Relaxed structures: Pnma YF3(111) on F-43m InSb(110)

1 cell of YF3(111) on 2 of InSb(110), with [10-1] along [1-1-2]; the film is strained by +3.8% and −2.5% in the plane and −0.2% along its normal. The learned potential PET-MAD placed the film on the substrate, for up to three pairs of terminations. DFT then relaxed up to 6 Å on each side of the interface, with the rest of the substrate held and the rest of the film rigid, and the same atoms of each slab alone.

The strained slab of Pnma YF3(111) alone (72 F and 24 Y atoms), relaxed in r2SCAN+rVV10:
96
Lattice="4.6157 6.5275 0 -4.6157 6.5275 0 0 0 32" pbc="T T F"
F -4.081 6.063 6.548
F 1.454 4.736 6.829
F -1.653 4.38 7.138
F 0.351 9.905 7.056
F 3.337 7.273 7.582
Y -1.139 11.361 7.566
F 0.693 7.255 7.799
Y -3.656 7.586 8.024
Y 2.065 9.035 8.181
F -0.137 2.9 8.31
F -2.018 9.28 8.427
Y -0.107 5.244 8.469
F -1.776 6.77 8.797
F 0.28 12.183 9.113
F 2.102 5.441 9.202
F -2.03 4.262 9.621
F 0.434 9.407 9.678
F 1.051 1.501 10.184
F 2.802 8.11 10.179
F 0.217 6.758 10.352
Y -1.347 8.306 10.636
F 0.45 4.173 10.787
F -1.303 10.608 10.92
Y 0.922 11.165 11.091
Y 1.963 5.828 11.429
F 4.187 6.399 11.559
F -2.144 6.292 11.703
Y -0.354 2.192 11.834
F -1.969 3.718 12.169
F 0.138 9.028 12.244
F -2.736 8.96 12.336
F 2.425 7.702 12.773
F 0.32 6.295 12.888
F 0.864 11.562 13.325
F 2.602 4.966 13.418
F 0.086 3.75 13.519
Y -1.524 5.291 13.819
F 0.273 1.179 13.949
F -1.461 7.597 14.084
Y 0.759 8.141 14.229
Y 1.835 2.825 14.599
F -0.561 9.896 14.749
F -2.297 3.256 14.882
Y -0.498 12.2 15.01
F 2.505 7.212 15.312
F -0.013 5.996 15.413
F -2.887 5.928 15.506
F 2.274 4.67 15.942
F 0.169 3.263 16.057
F 0.713 8.53 16.494
F -2.165 8.462 16.587
F -0.065 0.718 16.688
Y 2.94 8.787 16.988
F 0.122 11.203 17.118
F -1.612 4.565 17.253
Y 0.608 5.109 17.399
Y -2.932 6.321 17.768
F -0.712 6.864 17.918
F 2.168 6.752 18.051
Y -0.649 9.169 18.18
F 2.355 4.181 18.482
F -0.164 2.964 18.582
F 1.578 9.424 18.675
F -2.492 8.166 19.111
F 0.018 0.231 19.227
F 0.562 5.498 19.663
F -2.316 5.43 19.756
F -0.216 10.741 19.858
Y 2.797 5.743 20.178
F -0.026 8.168 20.298
F 2.873 8.067 20.443
Y 0.483 2.112 20.578
Y 1.517 9.822 20.922
F -0.872 3.855 21.087
F 1.989 3.77 21.227
Y -0.83 6.158 21.369
F -2.386 7.711 21.657
F 1.388 6.436 21.823
F 4.266 6.376 21.829
F -2.605 5.062 22.332
F -0.145 10.214 22.391
F 0.346 2.508 22.813
F 2.164 8.812 22.902
F -0.398 7.701 23.215
F -0.144 5.192 23.587
Y -2.061 9.228 23.554
F 2.592 5.047 23.701
Y 0.385 11.973 23.834
Y 1.481 6.883 23.986
F -2.862 7.216 24.227
Y -1.035 3.107 24.449
F 3.719 7.205 24.451
F -0.509 10.096 24.885
F -2.518 4.57 24.981
F 0.978 3.212 25.204
F 1.895 8.398 25.481
